Relaxed crystal structures

ZrTiVO6 (Ama2), relaxed in r2SCAN+U:
{"group": "Ama2", "cell": {"a": 9.495, "b": 4.877, "c": 8.588}, "sites": [["Zr", "4b", 0.25, 0.007, 0], ["Ti", "4a", 0, 0, 0.3406], ["V", "4a", 0, 0, 0.6658], ["O", "8c", 0.1098, 0.1824, 0.1703], ["O", "8c", 0.1122, 0.171, 0.8312], ["O", "8c", 0.1136, 0.1618, 0.5015]]}

ZrTiVO6 (Pna21), relaxed in r2SCAN+U:
{"group": "Pna2_1", "cell": {"a": 5.006, "b": 5.333, "c": 14.126}, "sites": [["Zr", "4a", 0.2634, 0.9753, 0], ["Ti", "4a", 0.8177, 0.0634, 0.1721], ["V", "4a", 0.1995, 0.4228, 0.8342], ["O", "4a", 0.5259, 0.1711, 0.096], ["O", "4a", 0.4713, 0.3162, 0.9194], ["O", "4a", 0.9471, 0.8381, 0.0865], ["O", "4a", 0.0814, 0.6624, 0.9244], ["O", "4a", 0.6559, 0.8829, 0.2694], ["O", "4a", 0.334, 0.6156, 0.7464]]}

ZrTiVO6 (C2), relaxed in r2SCAN+U:
{"group": "C2", "cell": {"a": 4.944, "b": 8.71, "c": 4.582, "beta": 90.7}, "sites": [["Zr", "2a", 0, 0, 0], ["Ti", "2b", 0, 0.6577, 0.5], ["V", "2b", 0, 0.3318, 0.5], ["O", "4c", 0.1538, 0.4956, 0.266], ["O", "4c", 0.171, 0.1677, 0.2667], ["O", "4c", 0.1823, 0.8245, 0.2761]]}

ZrTiVO6 (P21/c), relaxed in r2SCAN+U:
{"group": "P2_1/c", "cell": {"a": 4.993, "b": 14.182, "c": 5.281, "beta": 89.47}, "sites": [["Zr", "4e", 0.2544, 0.0005, 0.2379], ["V", "4e", 0.8387, 0.1679, 0.3221], ["Ti", "4e", 0.3348, 0.1702, 0.6788], ["O", "4e", 0.5389, 0.0862, 0.4294], ["O", "4e", 0.0382, 0.0863, 0.5689], ["O", "4e", 0.9299, 0.082, 0.0896], ["O", "4e", 0.4321, 0.0808, 0.9162], ["O", "4e", 0.6693, 0.2626, 0.1241], ["O", "4e", 0.1575, 0.2611, 0.8743]]}

ZrTiVO6 (Pca21), relaxed in r2SCAN+U:
{"group": "Pca2_1", "cell": {"a": 5.283, "b": 14.172, "c": 4.99}, "sites": [["Zr", "4a", 0.9879, 0.7529, 0.25], ["V", "4a", 0.0764, 0.9205, 0.8455], ["Ti", "4a", 0.4356, 0.5823, 0.1769], ["O", "4a", 0.18, 0.8376, 0.5414], ["O", "4a", 0.8398, 0.8345, 0.9265], ["O", "4a", 0.8734, 0.0119, 0.6713], ["O", "4a", 0.3191, 0.6652, 0.4648], ["O", "4a", 0.6668, 0.6714, 0.0627], ["O", "4a", 0.625, 0.4883, 0.3456]]}

ZrTiVO6 (P21/c), relaxed in r2SCAN+U:
{"group": "P2_1/c", "cell": {"a": 29.035, "b": 5.287, "c": 5.376, "beta": 91.58}, "sites": [["Zr", "4e", 0.0482, 0.951, 0.1728], ["Zr", "4e", 0.1254, 0.0565, 0.6906], ["V", "4e", 0.2144, 0.9094, 0.0011], ["V", "4e", 0.2947, 0.1007, 0.3246], ["Ti", "4e", 0.3768, 0.8845, 0.5828], ["Ti", "4e", 0.4589, 0.1155, 0.8625], ["O", "4e", 0.0114, 0.8309, 0.8384], ["O", "4e", 0.0781, 0.256, 0.9156], ["O", "4e", 0.0954, 0.7371, 0.95], ["O", "4e", 0.1622, 0.1456, 0.0382], ["O", "4e", 0.1838, 0.8409, 0.6992], ["O", "4e", 0.2502, 0.8894, 0.3644], ["O", "4e", 0.2597, 0.1144, 0.9682], ["O", "4e", 0.3275, 0.1365, 0.6249], ["O", "4e", 0.3432, 0.8686, 0.2614], ["O", "4e", 0.4116, 0.8662, 0.9067], ["O", "4e", 0.424, 0.1344, 0.5414], ["O", "4e", 0.4933, 0.1308, 0.1848]]}

ZrTiVO6 (Pca21), relaxed in r2SCAN+U:
{"group": "Pca2_1", "cell": {"a": 5.399, "b": 14.112, "c": 4.975}, "sites": [["V", "4a", 0.9219, 0.7588, 0.25], ["Ti", "4a", 0.082, 0.9192, 0.7543], ["Zr", "4a", 0.4808, 0.5931, 0.3348], ["O", "4a", 0.1281, 0.8469, 0.4267], ["O", "4a", 0.8718, 0.8289, 0.9284], ["O", "4a", 0.8675, 0.0074, 0.5888], ["O", "4a", 0.3465, 0.6736, 0.6618], ["O", "4a", 0.6829, 0.6748, 0.0484], ["O", "4a", 0.6656, 0.4883, 0.5281]]}

ZrTiVO6 (P212121), relaxed in r2SCAN+U:
{"group": "P2_12_12_1", "cell": {"a": 10.74, "b": 7.141, "c": 4.916}, "sites": [["Zr", "4a", 0.4542, 0.2507, 0.2973], ["Ti", "4a", 0.3573, 0.5121, 0.7966], ["V", "4a", 0.3549, 0.993, 0.7888], ["O", "4a", 0.296, 0.4238, 0.1484], ["O", "4a", 0.2881, 0.0693, 0.1516], ["O", "4a", 0.5278, 0.4543, 0.0027], ["O", "4a", 0.5218, 0.0508, -0.0014], ["O", "4a", 0.6103, 0.2518, 0.5454], ["O", "4a", 0.3581, 0.2515, 0.6671]]}

ZrTiVO6 (P21/c), relaxed in r2SCAN+U:
{"group": "P2_1/c", "cell": {"a": 7.092, "b": 4.936, "c": 10.748, "beta": 90.27}, "sites": [["Zr", "4e", 0.2454, 0.0428, 0.4509], ["Ti", "4e", 0.5161, 0.5463, 0.3573], ["V", "4e", 1.0027, 0.5655, 0.3595], ["O", "4e", 0.4246, 0.8958, 0.2946], ["O", "4e", 0.0701, 0.9015, 0.2931], ["O", "4e", 0.4522, 0.7508, 0.5262], ["O", "4e", 0.0525, 0.7512, 0.5247], ["O", "4e", 0.2451, 0.2982, 0.6092], ["O", "4e", 0.2445, 0.4216, 0.3567]]}

ZrTiVO6 (Pmn21), relaxed in r2SCAN+U:
{"group": "Pmn2_1", "cell": {"a": 7.139, "b": 10.74, "c": 4.912}, "sites": [["Zr", "2a", 0, 0.2016, 0.047], ["Zr", "2a", 0, 0.7064, 0.4536], ["V", "4b", 0.2605, 0.1053, 0.5398], ["Ti", "4b", 0.2411, 0.3932, 0.4541], ["O", "4b", 0.1787, 0.0391, 0.9006], ["O", "4b", 0.201, 0.272, 0.7482], ["O", "4b", 0.324, 0.4543, 0.1011], ["O", "4b", 0.2978, 0.222, 0.2473], ["O", "2a", 0, 0.1082, 0.4152], ["O", "2a", 0, 0.3596, 0.2935], ["O", "2a", 0, 0.6078, 0.0824], ["O", "2a", 0, 0.8608, 0.2013]]}

ZrTiVO6 (Pna21), relaxed in r2SCAN+U:
{"group": "Pna2_1", "cell": {"a": 10.752, "b": 4.939, "c": 7.085}, "sites": [["Zr", "4a", 0.4506, 0.0426, 0.25], ["Ti", "4a", 0.3531, 0.5578, 0.5077], ["V", "4a", 0.3635, 0.5539, 0.9945], ["O", "4a", 0.2946, 0.9006, 0.4264], ["O", "4a", 0.2942, 0.8967, 0.0745], ["O", "4a", 0.5255, 0.7574, 0.4485], ["O", "4a", 0.5257, 0.7449, 0.049], ["O", "4a", 0.6095, 0.3014, 0.2562], ["O", "4a", 0.3568, 0.424, 0.2429]]}

ZrTiVO6 (Pca21), relaxed in r2SCAN:
{"group": "Pca2_1", "cell": {"a": 5.297, "b": 14.14, "c": 4.967}, "sites": [["Zr", "4a", 0.987, 0.7532, 0.245], ["V", "4a", 0.0699, 0.9211, 0.8271], ["Ti", "4a", 0.4364, 0.5823, 0.1736], ["O", "4a", 0.1839, 0.8384, 0.5408], ["O", "4a", 0.8365, 0.8343, 0.9218], ["O", "4a", 0.8723, 0.0101, 0.6589], ["O", "4a", 0.3194, 0.6655, 0.4603], ["O", "4a", 0.6666, 0.6712, 0.0593], ["O", "4a", 0.6243, 0.4885, 0.3421]]}

ZrTi2O6 (Pnma), relaxed in r2SCAN+U:
{"group": "Pnma", "cell": {"a": 10.816, "b": 7.168, "c": 4.926}, "sites": [["Zr", "4c", 0.0477, 0.25, 0.0441], ["Ti", "8d", 0.1435, 0.5096, 0.5449], ["O", "4c", 0.1425, 0.25, 0.4167], ["O", "4c", 0.3909, 0.25, 0.2044], ["O", "8d", 0.026, 0.55, 0.2489], ["O", "8d", 0.2052, 0.0744, 0.897]]}

ZrTiVO6 (P2/c), relaxed in r2SCAN+U:
{"group": "P2/c", "cell": {"a": 28.346, "b": 5.282, "c": 4.99, "beta": 89.99}, "sites": [["Zr", "2e", 0, 0.234, 0.25], ["Zr", "2f", 0.5, 0.2418, 0.25], ["Zr", "4g", 0.2528, 0.2621, 0.7481], ["Ti", "4g", 0.0852, 0.3156, 0.8211], ["Ti", "4g", 0.1675, 0.1853, 0.3217], ["V", "4g", 0.3366, 0.1739, 0.1529], ["V", "4g", 0.4161, 0.3254, 0.6526], ["O", "4g", 0.041, 0.083, 0.936], ["O", "4g", 0.0436, 0.431, 0.5339], ["O", "4g", 0.1205, 0.3748, 0.153], ["O", "4g", 0.1323, 0.1255, 0.6533], ["O", "4g", 0.209, 0.0691, 0.0336], ["O", "4g", 0.212, 0.4168, 0.4355], ["O", "4g", 0.2936, 0.4103, 0.0716], ["O", "4g", 0.2952, 0.07, 0.4568], ["O", "4g", 0.3704, 0.1231, 0.827], ["O", "4g", 0.3823, 0.3766, 0.3266], ["O", "4g", 0.4574, 0.4299, 0.9575], ["O", "4g", 0.4593, 0.09, 0.5719]]}

ZrTi2O6 (Pbcn), relaxed in r2SCAN+U:
{"group": "Pbcn", "cell": {"a": 14.255, "b": 5.335, "c": 5.008}, "sites": [["Zr", "4c", 0, 0.2321, 0.25], ["Ti", "8d", 0.1687, 0.3174, 0.6813], ["O", "8d", 0.0809, 0.0864, 0.5646], ["O", "8d", 0.0868, 0.4285, 0.9709], ["O", "8d", 0.2387, 0.3738, 0.3488]]}
